Relaxed structures from a DFT study of As on Ga's site at the Ga core of the 90° Shockley partial in GaAs (F-43m)

They can include metastable forms and reference structures, such as a clean host or a free molecule. Learned potentials proposed many of the starting structures, and made any amorphous part.

The defect in the dipole's cell (As289Ga287), relaxed in r2SCAN:
576
Lattice="19.6274 -19.6999 0.0151 21.968 19.6999 -0.0305 0 0 16.0337" pbc="T T T"
As 20.427 -16.829 0.025
Ga 22.706 -15.994 0.025
As 15.672 -13.542 0.027
As 22.612 -13.541 0.014
Ga 17.987 -12.717 0.025
Ga 24.885 -12.678 0.007
As 10.982 -10.268 0.032
As 17.963 -10.254 0.017
Ga 13.312 -9.43 0.009
Ga 20.28 -9.436 0.011
As 20.318 -6.977 0.009
Ga 22.635 -6.153 0
Ga 29.466 -6.246 0.004
Ga 8.602 -6.135 0.028
Ga 15.703 -6.147 0.006
As 8.513 -3.661 0.03
As 15.832 -3.687 0
As 22.757 -3.695 -0.004
As 36.188 -3.736 0.027
Ga 3.81 -2.873 0.026
Ga 18.195 -2.869 0.001
As 18.535 -0.424 0.004
As 38.165 -0.431 0.008
Ga 1.123 0.414 0.029
As 35.43 2.806 0.024
As 7.606 2.912 -0.004
As 21.149 2.872 -0.007
As 14.383 2.997 0.012
Ga 23.488 3.702 -0.012
Ga 37.73 3.691 0.013
Ga 16.668 3.764 0.003
As 30.605 6.091 0.024
As 16.716 6.194 0.003
As 23.59 6.159 -0.006
Ga 32.945 6.933 0.017
Ga 19.013 7.004 -0.006
Ga 25.925 6.966 -0.002
As 19.024 9.448 0
As 25.954 9.431 -0.001
Ga 14.432 10.228 0.016
Ga 28.281 10.248 0.012
Ga 21.325 10.269 -0.006
As 14.394 12.66 0.05
As 21.281 12.721 -0.005
As 28.252 12.72 0.001
Ga 16.665 13.522 0.004
Ga 23.584 13.54 -0.006
As 23.478 15.995 -0.011
Ga 18.822 16.815 0
Ga 31.745 -3.003 0.106
As 3.478 -0.416 0.077
Ga 35.802 0.328 0.08
Ga 7.859 0.458 0.068
Ga 30.602 3.598 0.062
Ga 13.916 0.617 0.271
As 32.222 -0.688 0.43
Ga 11.682 0.637 1.312
As 12.247 -3.571 1.863
As 28.746 -0.484 1.941
Ga 24.329 0.417 1.931
As 10.98 2.937 1.912
Ga 8.701 7.018 1.945
As 16.975 -16.826 2.036
Ga 19.27 -15.992 2.032
As 19.165 -13.537 2.024
As 26.042 -13.493 1.993
Ga 14.465 -12.757 2.034
Ga 21.463 -12.715 2.019
As 14.465 -10.268 2.022
As 21.431 -10.261 2.013
As 28.31 -10.255 1.979
Ga 30.621 -9.491 1.995
Ga 9.818 -9.407 2.037
Ga 16.796 -9.437 2.023
Ga 23.73 -9.431 2.008
As 30.611 -7.073 1.991
As 16.836 -6.966 2.026
As 23.758 -6.983 2.005
As 9.829 -6.907 2.027
Ga 19.173 -6.153 2.015
Ga 26.063 -6.177 1.994
Ga 12.175 -6.066 1.951
As 5.029 -3.675 2.035
As 19.301 -3.692 2.019
As 26.151 -3.726 1.992
Ga 21.641 -2.858 2
Ga 28.457 -2.936 1.985
Ga 14.693 -2.812 1.984
Ga 35.093 -2.834 2.04
As 21.964 -0.411 1.987
Ga 17.506 0.419 2.032
Ga 39.296 0.415 1.997
As 4.229 2.873 2.011
As 17.727 2.873 2.006
As 24.643 2.865 1.982
Ga 34.179 3.529 2.042
Ga 20.034 3.706 2.001
Ga 27.025 3.652 1.986
Ga 6.467 3.775 1.991
Ga 13.222 3.842 1.976
As 34.106 6.049 2.015
As 27.095 6.127 1.996
As 20.133 6.16 1.998
As 13.278 6.252 2.001
Ga 29.447 6.926 2.035
Ga 15.585 7.005 2.007
Ga 22.446 6.988 1.998
As 15.584 9.435 2.015
As 22.476 9.445 2
As 29.465 9.42 2.016
Ga 17.873 10.264 2.003
Ga 24.792 10.266 2.001
As 17.827 12.707 2.002
As 24.763 12.729 2.001
Ga 20.115 13.533 1.999
Ga 27.08 13.56 2.008
As 20.006 15.98 1.992
Ga 22.283 16.814 1.991
As 21.992 19.272 1.991
Ga 32.887 -6.229 2.083
As 32.856 -3.807 2.13
Ga 7.344 -2.803 2.079
As 15.214 -0.402 2.068
As 34.641 -0.448 2.066
Ga 4.654 0.43 2.073
As 31.728 2.728 2.093
As 7.051 -0.343 2.208
Ga 31.058 0.322 2.271
As 11.753 -0.371 3.626
Ga 11.174 -2.76 3.917
Ga 27.642 0.385 3.905
Ga 35.956 0.379 3.901
Ga 9.851 3.823 3.937
As 9.852 6.246 3.938
As 20.434 -16.826 4.036
Ga 22.716 -15.991 4.035
As 15.687 -13.535 4.034
As 22.615 -13.542 4.021
Ga 17.999 -12.713 4.028
Ga 24.9 -12.71 4.013
As 10.981 -10.271 4.035
As 17.97 -10.253 4.023
As 24.864 -10.269 4.007
Ga 27.16 -9.47 3.989
Ga 13.3 -9.395 4.014
Ga 20.285 -9.436 4.017
As 20.321 -6.98 4.015
As 27.161 -7.041 3.994
As 13.32 -6.899 3.993
Ga 29.47 -6.317 3.99
Ga 22.635 -6.152 4.008
Ga 15.676 -6.113 4.027
Ga 8.668 -6.018 4.035
As 29.472 -3.909 3.972
As 22.751 -3.699 4.003
As 36.241 -3.739 4.012
As 15.773 -3.644 4.037
As 8.696 -3.504 4.04
Ga 3.784 -2.883 4.029
Ga 25.069 -2.88 3.993
Ga 18.157 -2.848 4.019
As 3.461 -0.425 4.023
As 25.335 -0.429 3.978
As 38.286 -0.428 4.037
Ga 1.138 0.42 4.013
Ga 14.053 0.406 4.046
Ga 20.862 0.424 4.019
As 28.158 2.812 4.011
As 35.46 2.828 4.038
As 14.292 2.876 3.955
As 21.158 2.873 4.001
As 7.575 3.004 3.998
Ga 16.591 3.697 3.999
Ga 23.497 3.7 3.989
Ga 37.755 3.704 4.009
As 16.688 6.148 4.006
As 23.6 6.162 3.996
Ga 32.945 6.928 4.014
Ga 12.144 7.036 4.002
Ga 18.989 6.975 4.001
Ga 25.935 6.979 3.995
As 19.013 9.425 4.002
As 12.136 9.456 4.001
As 25.972 9.451 4.001
Ga 14.443 10.229 4.022
Ga 21.313 10.255 4.004
Ga 28.303 10.288 4.01
As 14.422 12.655 4.043
As 21.273 12.708 4.003
As 28.305 12.776 4.005
Ga 16.691 13.522 4.013
Ga 23.573 13.53 4.003
As 23.46 15.984 3.998
Ga 18.874 16.817 4.009
Ga 31.7 -3.035 4.149
As 18.51 -0.405 4.079
Ga 30.597 3.567 4.091
As 30.605 6.07 4.059
Ga 8.072 0.619 4.297
As 31.225 -0.634 4.633
Ga 10.314 0.616 5.313
As 28.908 -0.61 5.737
As 34.891 -0.453 5.929
As 10.951 2.932 5.9
Ga 19.274 -15.992 6.046
As 19.166 -13.535 6.035
As 26.045 -13.495 6.027
Ga 14.505 -12.703 6.032
Ga 21.467 -12.716 6.028
As 21.432 -10.261 6.023
As 14.48 -10.228 6.02
As 28.313 -10.247 5.994
Ga 30.616 -9.463 6.018
Ga 9.816 -9.406 6.035
Ga 16.81 -9.423 6.024
Ga 23.733 -9.436 6.011
As 16.847 -6.961 6.018
As 23.758 -6.988 6.011
As 30.612 -7.039 6.018
As 9.826 -6.909 6.035
Ga 19.18 -6.15 6.017
Ga 26.066 -6.194 6
Ga 12.167 -6.057 6.014
As 26.142 -3.75 5.998
As 5 -3.708 6.024
As 19.305 -3.695 6.012
As 12.222 -3.564 6.008
Ga 28.447 -3.003 5.954
Ga 21.643 -2.863 6.007
Ga 35.106 -2.915 6.009
Ga 7.299 -2.82 6.019
As 21.961 -0.416 6.017
Ga 24.282 0.434 5.99
Ga 39.371 0.429 6.022
As 4.23 2.88 6.023
As 17.697 2.869 6.009
As 24.624 2.878 6
Ga 13.239 3.731 5.964
Ga 20.02 3.694 6.001
Ga 26.99 3.688 5.985
Ga 34.264 3.68 6.036
Ga 6.485 3.769 6.019
As 34.157 6.149 6.023
As 13.266 6.173 5.986
As 20.126 6.152 6.005
As 27.082 6.152 6.006
Ga 8.706 7.021 5.956
Ga 15.564 6.979 6.007
Ga 22.442 6.976 6.001
Ga 29.431 6.953 6.032
As 15.579 9.416 6.021
As 22.471 9.433 6.006
As 29.459 9.437 6.019
Ga 17.874 10.24 6.007
Ga 24.788 10.25 6.005
As 17.841 12.682 6.005
As 24.752 12.71 6.005
Ga 20.125 13.528 6.014
Ga 27.065 13.536 6.002
As 20.025 15.978 6.013
Ga 22.303 16.819 6.014
As 22.071 19.284 6.028
As 16.978 -16.824 6.051
Ga 32.911 -6.261 6.063
As 32.884 -3.834 6.11
Ga 14.632 -2.782 6.059
As 6.75 -0.407 6.088
Ga 4.472 0.419 6.064
Ga 17.317 0.428 6.073
As 31.934 2.803 6.113
As 14.914 -0.331 6.202
Ga 32.629 0.413 6.338
As 10.201 -0.382 7.623
Ga 27.881 0.403 7.841
Ga 10.81 -2.772 7.912
As 25.48 -0.422 7.924
Ga 35.941 0.373 7.933
Ga 9.866 3.797 7.901
Ga 22.72 -15.988 8.038
As 15.679 -13.533 8.041
As 22.625 -13.533 8.033
Ga 17.995 -12.711 8.039
Ga 24.903 -12.673 8.019
As 10.979 -10.255 8.045
As 17.966 -10.249 8.032
As 24.881 -10.233 8.018
Ga 13.306 -9.412 8.029
Ga 20.284 -9.432 8.026
Ga 27.184 -9.429 7.999
As 20.32 -6.974 8.024
As 27.206 -6.986 8.006
As 13.344 -6.928 8.006
Ga 29.513 -6.193 8.017
Ga 8.593 -6.128 8.037
Ga 15.695 -6.139 8.025
Ga 22.638 -6.15 8.014
As 36.233 -3.783 8.008
As 8.507 -3.665 8.034
As 15.819 -3.68 8.017
As 22.759 -3.692 8.01
As 29.57 -3.741 8
Ga 3.815 -2.878 8.045
Ga 18.182 -2.865 8.021
Ga 25.082 -2.863 7.991
As 18.509 -0.42 8.027
As 38.255 -0.434 8.01
Ga 7.918 0.415 8.046
Ga 20.839 0.426 8.004
As 28.192 2.845 7.963
As 35.453 2.818 8.038
As 7.633 2.886 7.993
As 21.143 2.873 8.009
As 14.359 3.003 8.004
Ga 23.481 3.705 8.003
Ga 37.758 3.705 8.028
Ga 16.651 3.758 8.013
As 30.607 6.093 8.032
As 9.845 6.221 7.952
As 16.713 6.191 8.013
As 23.586 6.16 8.011
Ga 32.942 6.949 8.021
Ga 12.145 7 7.981
Ga 19.011 7 8.011
Ga 25.92 6.966 8.013
As 12.139 9.423 7.991
As 19.024 9.445 8.017
As 25.95 9.43 8.015
Ga 14.438 10.221 8.026
Ga 28.276 10.249 8.024
Ga 21.326 10.263 8.014
As 21.285 12.714 8.019
As 28.247 12.718 8.014
Ga 16.694 13.481 8.007
Ga 23.587 13.535 8.015
As 23.483 15.989 8.018
Ga 18.858 16.801 8.014
As 20.441 -16.824 8.054
As 3.49 -0.421 8.12
Ga 1.157 0.422 8.092
Ga 30.608 3.599 8.061
As 14.409 12.652 8.058
Ga 31.888 -3.013 8.172
Ga 13.906 0.623 8.302
As 32.452 -0.624 8.643
Ga 11.626 0.657 9.286
As 34.7 -0.609 9.799
As 12.227 -3.53 9.888
As 28.76 -0.471 9.91
Ga 24.323 0.422 9.94
As 10.979 2.963 9.888
As 19.166 -13.533 10.041
As 26.047 -13.507 10.011
Ga 14.466 -12.753 10.044
Ga 21.466 -12.71 10.031
As 14.463 -10.264 10.034
As 21.435 -10.257 10.027
As 28.308 -10.256 10.001
Ga 30.619 -9.502 10.007
Ga 16.795 -9.437 10.038
Ga 23.735 -9.427 10.021
As 30.606 -7.081 10.009
As 16.836 -6.966 10.039
As 23.766 -6.978 10.016
As 9.828 -6.901 10.038
Ga 19.173 -6.154 10.029
Ga 26.073 -6.169 10.006
Ga 12.169 -6.04 9.981
As 19.3 -3.693 10.03
As 26.163 -3.716 9.996
Ga 35.107 -3.024 10.027
Ga 21.639 -2.858 10.01
Ga 28.471 -2.927 9.996
Ga 14.684 -2.817 10.008
As 21.962 -0.41 9.998
Ga 39.274 0.423 10.036
As 4.239 2.873 10.032
As 17.721 2.873 10.018
As 24.641 2.869 9.995
Ga 34.154 3.556 10.03
Ga 20.03 3.706 10.018
Ga 27.023 3.653 9.999
Ga 6.482 3.756 9.958
Ga 13.225 3.85 9.973
As 27.094 6.128 10.009
As 34.1 6.065 10.019
As 20.13 6.161 10.018
As 13.279 6.257 10.008
Ga 29.443 6.933 10.042
Ga 8.7 7.019 9.951
Ga 15.589 7.001 10.017
Ga 22.444 6.985 10.018
As 15.586 9.43 10.029
As 22.475 9.442 10.021
As 29.465 9.425 10.027
Ga 17.876 10.256 10.024
Ga 24.792 10.262 10.02
As 17.829 12.7 10.029
As 24.763 12.724 10.023
Ga 20.117 13.527 10.022
Ga 27.08 13.553 10.024
As 20.005 15.978 10.024
Ga 22.283 16.813 10.017
As 21.971 19.271 10.029
As 16.983 -16.82 10.056
Ga 19.28 -15.986 10.053
Ga 9.818 -9.401 10.051
Ga 32.896 -6.303 10.104
As 5.027 -3.682 10.057
Ga 7.346 -2.827 10.079
As 15.185 -0.403 10.105
Ga 4.65 0.431 10.103
Ga 17.49 0.419 10.064
As 31.706 2.759 10.116
As 32.858 -3.882 10.199
As 7.057 -0.36 10.192
Ga 31.031 0.365 10.347
As 11.722 -0.35 11.69
Ga 27.66 0.377 11.91
Ga 9.864 3.831 11.886
Ga 22.717 -15.986 12.047
As 15.67 -13.549 12.046
As 22.61 -13.539 12.037
Ga 17.988 -12.723 12.042
Ga 24.895 -12.712 12.021
As 10.981 -10.27 12.049
As 17.965 -10.262 12.037
As 24.86 -10.271 12.022
Ga 27.156 -9.474 12.008
Ga 13.301 -9.4 12.03
Ga 20.281 -9.442 12.031
As 20.321 -6.985 12.027
As 27.153 -7.045 12.011
As 13.325 -6.903 12.006
Ga 29.464 -6.329 12.01
Ga 22.634 -6.154 12.018
Ga 15.682 -6.119 12.044
As 29.453 -3.92 11.986
As 22.751 -3.7 12.01
As 15.783 -3.65 12.05
Ga 3.783 -2.887 12.048
Ga 18.168 -2.852 12.035
Ga 25.067 -2.877 11.996
Ga 11.132 -2.788 11.961
As 3.445 -0.429 12.045
As 25.344 -0.426 11.977
As 38.074 -0.432 11.975
Ga 1.113 0.418 12.045
Ga 20.874 0.423 12.036
Ga 35.675 0.393 11.991
As 28.154 2.812 12.025
As 35.41 2.847 12.028
As 14.3 2.889 11.959
As 21.16 2.873 12.016
As 7.583 3.039 12.022
Ga 16.609 3.7 12.017
Ga 23.5 3.698 12.007
Ga 37.742 3.688 12.018
As 16.686 6.15 12.023
As 9.85 6.247 11.958
As 23.602 6.16 12.014
Ga 32.941 6.93 12.032
Ga 12.147 7.027 12.01
Ga 18.99 6.977 12.023
Ga 25.937 6.974 12.014
As 12.132 9.445 12.018
As 19.01 9.427 12.027
As 25.973 9.446 12.019
Ga 14.444 10.202 12.042
Ga 21.312 10.255 12.025
Ga 28.304 10.28 12.027
As 21.27 12.708 12.028
As 28.303 12.768 12.022
Ga 16.68 13.504 12.04
Ga 23.572 13.528 12.023
As 23.457 15.983 12.023
Ga 18.835 16.816 12.02
As 20.436 -16.826 12.056
Ga 8.668 -6.046 12.053
As 36.212 -3.749 12.072
As 8.679 -3.527 12.055
As 18.521 -0.408 12.095
Ga 14.066 0.436 12.096
Ga 30.575 3.605 12.115
As 30.595 6.094 12.071
As 14.419 12.622 12.076
Ga 31.675 -3.049 12.189
Ga 7.886 0.66 12.287
As 31.146 -0.646 12.61
As 10.293 0.66 13.417
As 28.87 -0.641 13.763
As 10.945 2.986 13.91
As 26.036 -13.486 14.042
Ga 21.453 -12.723 14.044
As 21.421 -10.268 14.038
As 28.306 -10.26 14.012
As 14.481 -10.24 14.032
Ga 30.609 -9.478 14.035
Ga 16.81 -9.431 14.04
Ga 23.721 -9.443 14.025
As 30.594 -7.06 14.038
As 16.852 -6.969 14.033
As 23.744 -6.996 14.024
Ga 19.185 -6.155 14.032
Ga 26.05 -6.205 14.016
Ga 12.175 -6.085 14.032
As 26.109 -3.761 14.007
As 5 -3.711 14.043
As 19.315 -3.7 14.026
As 12.246 -3.584 14.011
Ga 28.412 -3.038 13.975
Ga 7.309 -2.859 14.04
Ga 21.653 -2.865 14.021
As 34.719 -0.45 14.036
As 21.982 -0.419 14.029
Ga 24.307 0.428 14.006
Ga 39.212 0.409 14.012
As 4.228 2.884 14.038
As 17.706 2.87 14.028
As 24.628 2.874 14.018
Ga 13.314 3.713 13.999
Ga 20.03 3.695 14.019
Ga 26.993 3.681 14.009
As 27.084 6.147 14.025
As 34.151 6.14 14.038
As 13.248 6.159 14.007
As 20.129 6.153 14.023
Ga 8.7 7.012 13.979
Ga 15.562 6.964 14.031
Ga 22.446 6.975 14.019
As 15.57 9.403 14.048
As 22.474 9.433 14.024
As 29.459 9.437 14.04
Ga 17.864 10.243 14.032
Ga 24.791 10.249 14.023
As 17.822 12.691 14.041
As 24.754 12.71 14.023
Ga 20.107 13.536 14.029
Ga 27.069 13.53 14.022
As 19.996 15.991 14.03
Ga 22.278 16.824 14.025
As 21.962 19.282 14.014
As 16.95 -16.829 14.06
Ga 19.256 -16.002 14.056
As 19.151 -13.545 14.051
Ga 14.5 -12.714 14.052
Ga 9.82 -9.418 14.057
As 9.829 -6.918 14.056
Ga 32.891 -6.28 14.083
As 32.836 -3.865 14.139
Ga 35.037 -2.901 14.062
Ga 14.661 -2.787 14.074
As 6.767 -0.427 14.126
Ga 4.467 0.428 14.065
Ga 17.343 0.427 14.091
As 31.889 2.834 14.117
Ga 34.227 3.669 14.07
Ga 6.472 3.787 14.055
Ga 29.43 6.954 14.059
As 14.939 -0.334 14.223
Ga 32.392 0.423 14.37
As 10.163 -0.395 15.695
Ga 10.847 -2.855 15.913
Ga 27.9 0.39 15.889
As 24.861 -10.245 16.033
Ga 27.162 -9.454 16.017
As 13.355 -6.951 16.018
As 27.167 -7.022 16.023
As 29.481 -3.823 16.013
Ga 25.08 -2.868 16.017
As 25.493 -0.428 15.95
Ga 20.861 0.423 16.017
As 28.192 2.837 15.988
Ga 9.848 3.78 15.996
As 9.847 6.208 15.969
Ga 12.146 6.995 16.014
As 12.134 9.418 16.011
